Relaxed structures from a DFT study of the aqueous cleavage of the Si-O bond of SiF3-OSiH3 (a cluster model of SiO2) by NH3; 3 further explicit waters

They can include metastable forms and fragments. Learned potentials proposed many of the starting structures.

The reactants' complex (3 F, 12 H, 1 N, 4 O and 2 Si atoms, singlet), relaxed in B3LYP-D4 in a continuum of water:
22
pbc="F F F"
F -2.405 2.113 1.023
Si -1.724 1.075 0.035
F -2.665 1.099 -1.254
F -1.903 -0.393 0.603
O -0.266 1.459 -0.437
Si 1.27 1.997 -0.087
N -0.879 -1.498 -2.416
O -0.279 0.859 2.45
O 0.764 -1.638 2.073
O 1.139 -1.909 -0.606
H 2.081 0.886 0.446
H 1.191 3.113 0.879
H 1.831 2.469 -1.371
H -0.741 -2.166 -3.178
H -1.819 -1.669 -2.05
H -0.895 -0.57 -2.846
H 0.174 -0.019 2.391
H 0.328 1.431 2.941
H 1.625 -1.832 2.472
H 0.906 -1.728 1.094
H 0.389 -1.719 -1.254
H 1.88 -1.362 -0.907

The products' complex (3 F, 12 H, 1 N, 4 O and 2 Si atoms, singlet), relaxed in B3LYP-D4 in a continuum of water:
22
pbc="F F F"
F -1.038 -2.831 0.33
Si -0.292 -1.416 0.843
F -1.281 -1.251 2.2
F 0.89 -1.453 -0.344
O -0.254 1.285 -1.856
Si -1.207 2.273 -2.775
N 0.867 -2.538 1.93
O -1.26 -0.36 -0.116
O 0.707 0.055 1.583
O 1.73 1.754 -0.078
H -2.116 3.088 -1.927
H -0.296 3.166 -3.527
H -2.032 1.487 -3.728
H 1.374 -3.218 1.355
H -0.684 0.64 -1.206
H 1.571 -2.005 2.449
H 2.588 1.464 -0.425
H 1.137 0.713 0.932
H 0.221 0.575 2.244
H 0.331 -3.074 2.62
H 1.097 1.676 -0.835
H -2.053 -0.031 0.329

An intermediate (3 F, 12 H, 1 N, 4 O and 2 Si atoms, singlet), relaxed in B3LYP-D4 in a continuum of water:
22
pbc="F F F"
F -1.799 0.111 -2.578
Si -0.25 -0.013 -1.845
F 0.422 0.508 -3.248
F 1.292 -0.146 -1.166
O -0.666 1.142 -0.709
Si -2.055 2.015 -0.461
N 1.309 1.348 1.336
O 1.512 -1.225 2.385
O 0.56 -3.007 0.553
O -0.486 -1.646 -1.57
H -1.789 2.859 0.728
H -2.357 2.885 -1.621
H -3.207 1.126 -0.179
H 1.007 2.023 2.046
H 0.62 1.318 0.556
H 2.222 1.636 0.968
H 1.387 0.389 1.761
H 0.992 -1.364 3.191
H 1.271 -3.568 0.21
H 1.159 -1.883 1.731
H 0.207 -2.527 -0.236
H -1.351 -1.98 -1.853

An intermediate (3 F, 12 H, 1 N, 4 O and 2 Si atoms, singlet), relaxed in B3LYP-D4 in a continuum of water:
22
pbc="F F F"
F -2.305 -1.998 -0.012
Si -0.879 -1.385 -0.505
F -0.253 -2.933 -0.685
F -0.582 -1.064 -2.074
O 0.211 -0.923 0.628
Si 1.509 -1.589 1.406
N 2.259 1.315 -1.204
O -1.697 0.253 -0.453
O -2.72 0.902 1.877
O -0.275 2.216 -1.224
H 2.033 -0.555 2.326
H 1.098 -2.784 2.18
H 2.561 -1.964 0.431
H 2.316 0.345 -1.524
H 2.904 1.855 -1.787
H 2.639 1.335 -0.254
H -1.132 1.056 -0.78
H -2.099 0.503 0.435
H -3.606 0.524 2.003
H -2.188 0.525 2.597
H 0.695 1.893 -1.247
H -0.489 2.473 -2.135

An intermediate (3 F, 12 H, 1 N, 4 O and 2 Si atoms, singlet), relaxed in B3LYP-D4 in a continuum of water:
22
pbc="F F F"
F 1.112 -0.924 -2.199
Si 0.859 -0.062 -0.782
F 1.055 -1.396 0.212
F 0.801 1.432 -1.576
O -0.853 -0.24 -0.797
Si -2.027 0.635 -1.539
N 2.787 0.184 -0.687
O -1.812 -1.843 1.225
O -0.501 -0.081 2.811
O 0.786 0.956 0.834
H -2.113 2.016 -0.998
H -1.821 0.709 -3.007
H -3.314 -0.054 -1.272
H 3.079 0.725 0.132
H 3.277 -0.714 -0.639
H 3.145 0.676 -1.511
H -1.49 -1.342 0.436
H -2.776 -1.752 1.209
H 0.085 -0.545 3.428
H -1.034 -0.789 2.362
H 0.294 0.545 1.632
H 0.461 1.865 0.725

An intermediate (3 F, 12 H, 1 N, 4 O and 2 Si atoms, singlet), relaxed in B3LYP-D4 in a continuum of water:
22
pbc="F F F"
F -1.717 -2.373 -0.57
Si -0.885 -0.965 -0.189
F 0.507 -1.759 0.294
F -2.238 0.019 -0.47
O -0.074 0.655 0.464
Si -0.771 2.196 0.429
N -1.524 -1.188 1.639
O -0.235 -0.709 -1.759
O 2.456 0.689 0.464
O 2.378 -0.153 -2.079
H -1.955 2.204 1.31
H 0.277 3.095 0.961
H -1.117 2.585 -0.953
H -1.496 -2.174 1.916
H -0.966 -0.674 2.326
H -2.494 -0.879 1.752
H 1.414 -0.394 -2.015
H -0.809 -0.196 -2.344
H 2.857 0.032 1.054
H 0.965 0.628 0.525
H 2.835 -0.981 -2.293
H 2.594 0.344 -0.462

An intermediate (3 F, 12 H, 1 N, 4 O and 2 Si atoms, singlet), relaxed in B3LYP-D4 in a continuum of water:
22
pbc="F F F"
F -0.454 1.349 1.895
Si 0.007 1.602 0.282
F 1.532 1.159 0.658
F -0.358 3.183 0.396
O -1.094 0.552 -0.315
Si -2.393 -0.358 0.147
N 0.641 1.905 -1.496
O 1.572 -0.749 -2.15
O 0.674 -1.143 2.634
O 0.902 -2.23 0.078
H -2.033 -1.288 1.24
H -3.492 0.531 0.595
H -2.827 -1.127 -1.041
H 1.406 2.586 -1.547
H -0.099 2.239 -2.122
H 0.996 1.007 -1.883
H 1.078 -1.165 -2.873
H 1.335 -1.275 -1.347
H 0.039 -1.673 3.139
H 0.251 -0.267 2.547
H 0.834 -1.838 0.982
H 1.483 -2.998 0.181
